Relaxed structures: I4/mmm In(001) on P42/mnm IrO2(101)

7 cells of In(001) on 3 of IrO2(101), with [210] along [1-1-1]; the film is strained by +0.3% and −4.4% in the plane and +4.6% along its normal. The learned potential PET-MAD placed the film on the substrate, for up to three pairs of terminations. DFT then relaxed up to 6 Å on each side of the interface, with the rest of the substrate held and the rest of the film rigid, and the same atoms of each slab alone.

The interface (In35Ir30O60), relaxed in r2SCAN+rVV10:
125
Lattice="4.4701 5.4736 0 -8.9403 5.4736 0 0 0 38.4" pbc="T T F"
O -3.611 3.43 7.463
O 0.859 3.43 7.463
O -7.572 6.166 7.466
O -3.102 6.166 7.466
O 1.369 6.166 7.466
O -3.612 8.904 7.463
Ir 0.114 1.889 8.264
Ir -6.824 4.625 8.264
Ir -2.353 4.625 8.264
Ir 2.117 4.625 8.264
Ir -4.356 7.362 8.264
Ir 0.114 7.362 8.264
O -1.372 2.982 9.03
O -5.34 5.719 9.032
O -0.87 5.719 9.032
O 3.6 5.719 9.032
O -5.842 8.456 9.03
O -1.372 8.456 9.03
O 0.831 1.629 10.068
O -3.064 4.37 10.069
O 1.407 4.37 10.069
O -3.639 7.103 10.068
O 0.831 7.103 10.068
O -3.064 9.843 10.069
Ir -2.217 2.737 10.823
Ir -4.491 5.474 10.823
Ir -0.021 5.474 10.823
Ir 4.449 5.474 10.823
Ir -6.687 8.211 10.823
Ir -2.217 8.211 10.823
O -1.389 1.118 11.629
O -5.319 3.854 11.629
O -0.849 3.854 11.629
O -5.859 6.591 11.629
O -1.389 6.591 11.629
O -5.319 9.327 11.629
O -3.09 2.519 12.622
O 1.38 2.519 12.622
O -8.085 5.256 12.622
O -3.615 5.256 12.622
O 0.855 5.256 12.622
O -3.09 7.992 12.622
Ir -4.47 3.646 13.419
Ir 0 3.646 13.419
Ir -6.705 6.383 13.419
Ir -2.235 6.383 13.419
Ir 2.235 6.383 13.419
Ir -4.47 9.12 13.419
O -0.865 2.042 14.228
O -5.843 4.779 14.222
O -1.374 4.778 14.223
O 3.099 4.779 14.226
O -5.337 7.518 14.229
O -0.865 7.517 14.224
O -3.583 3.407 15.176
O 0.886 3.41 15.18
O -7.594 6.147 15.185
O -3.127 6.147 15.183
O 1.348 6.145 15.185
O -3.584 8.884 15.181
Ir -0.008 1.829 16.006
Ir -6.7 4.57 16.001
Ir -2.235 4.564 16.001
Ir 2.239 4.563 16.007
Ir -4.48 7.304 16.007
Ir -0.01 7.303 15.998
O -1.305 3.017 16.798
O -5.412 5.761 16.802
O -0.949 5.761 16.793
O 3.536 5.752 16.81
O -5.775 8.491 16.81
O -1.294 8.501 16.794
O 0.911 1.59 17.759
O -3.146 4.321 17.757
O 1.322 4.318 17.757
O -3.559 7.062 17.759
O 0.898 7.058 17.754
O -3.13 9.802 17.763
Ir 0.052 5.523 18.64
Ir -2.288 8.265 18.649
Ir -2.3 2.785 18.651
Ir 2.174 2.792 18.673
Ir -8.862 5.53 18.661
Ir -4.396 5.53 18.661
O -1.224 1.304 19.59
O -1.015 4.048 19.589
O -5.482 4.058 19.598
O -5.664 6.81 19.622
O -1.216 6.792 19.595
O -5.477 9.53 19.638
In 1.908 5.332 20.543
In -4.156 2.614 20.597
In 0.287 2.606 20.632
In -2.551 5.341 20.595
In -6.995 5.366 20.601
In -4.126 8.091 20.602
In -5.443 5.215 23.168
In -1.146 2.239 23.276
In -1.645 5.124 23.335
In 1.476 5.317 23.39
In -4.166 10.483 23.354
In -3.592 7.566 23.538
In -0.246 7.88 23.471
In -6.935 7.865 23.712
In -0.034 1.307 26.17
In -3.227 2.089 26.17
In 0.604 4.435 26.17
In -2.589 5.217 26.17
In -5.782 5.999 26.17
In -1.95 8.345 26.17
In -5.143 9.127 26.17
In 1.88 2.472 28.59
In -1.313 3.254 28.59
In -4.506 4.036 28.59
In -7.699 4.818 28.59
In 2.518 5.6 28.59
In -0.675 6.382 28.59
In -3.868 7.164 28.59
In -0.036 1.303 31.023
In -3.229 2.085 31.023
In 0.603 4.431 31.023
In -2.59 5.213 31.023
In -5.783 5.995 31.023
In -1.952 8.341 31.023
In -5.145 9.122 31.023

The strained slab of I4/mmm In(001) alone (In35), relaxed in r2SCAN+rVV10:
35
Lattice="4.4701 5.4736 0 -8.9403 5.4736 0 0 0 23.04" pbc="T T F"
In -0.146 1.302 6.748
In -3.339 2.084 6.748
In 0.493 4.43 6.748
In -2.7 5.212 6.748
In -5.894 5.994 6.748
In -2.062 8.34 6.748
In -5.255 9.122 6.748
In 1.77 2.476 9.149
In -1.423 3.258 9.149
In -4.616 4.04 9.149
In -7.809 4.822 9.149
In 2.409 5.603 9.149
In -0.784 6.385 9.149
In -3.977 7.167 9.149
In -0.145 1.306 11.519
In -3.338 2.088 11.519
In 0.494 4.434 11.519
In -2.699 5.215 11.519
In -5.892 5.997 11.519
In -2.061 8.343 11.519
In -5.253 9.125 11.519
In 1.769 2.47 13.939
In -1.424 3.252 13.939
In -4.617 4.034 13.939
In -7.81 4.816 13.939
In 2.408 5.598 13.939
In -0.785 6.38 13.939
In -3.978 7.162 13.939
In -0.146 1.301 16.372
In -3.339 2.083 16.372
In 0.492 4.429 16.372
In -2.701 5.211 16.372
In -5.894 5.993 16.372
In -2.062 8.339 16.372
In -5.255 9.121 16.372
